Relaxed structures from a DFT study of the gas-phase reaction Si(CH3)3(N(CH3)2) + Si(OH)(OSiH3)3 → Si(OH)(CH3)3 + Si(OSiH3)3(N(CH3)2); second reactant: a molecular model of a lone silanol, surface modeled: silica

They can include metastable forms and fragments. Learned potentials proposed many of the starting structures.

The reactants' complex (5 C, 25 H, 1 N, 4 O and 5 Si atoms, singlet), relaxed in ωB97X-D3(BJ):
40
pbc="F F F"
C 2.725 -0.943 -0.747
H 3.21 -0.056 -0.315
H 3.267 -1.224 -1.67
H 2.836 -1.768 -0.024
N 1.307 -0.68 -0.991
C 0.627 -1.872 -1.496
H 0.691 -2.687 -0.755
H -0.437 -1.665 -1.665
H 1.069 -2.235 -2.444
Si 0.918 0.847 -1.787
C -0.932 1.088 -1.734
H -1.179 2.059 -2.191
H -1.478 0.314 -2.294
H -1.313 1.105 -0.702
C 1.771 2.209 -0.84
H 2.859 2.224 -1.01
H 1.373 3.186 -1.158
H 1.589 2.109 0.242
C 1.501 0.824 -3.566
H 1.001 0.029 -4.142
H 1.28 1.783 -4.061
H 2.588 0.658 -3.63
O 0.411 -0.372 1.559
H 0.72 -0.46 0.61
Si -1.168 -0.473 1.88
O -1.891 0.989 1.878
Si -1.429 2.499 2.322
H -0.519 2.447 3.494
H -2.644 3.276 2.666
H -0.729 3.166 1.193
O -1.336 -1.126 3.358
Si -0.273 -1.871 4.366
H -1.049 -2.421 5.505
H 0.73 -0.904 4.876
H 0.425 -2.981 3.667
O -1.937 -1.378 0.77
Si -3.332 -1.407 -0.085
H -4.303 -2.324 0.563
H -3.924 -0.051 -0.191
H -3.025 -1.915 -1.448
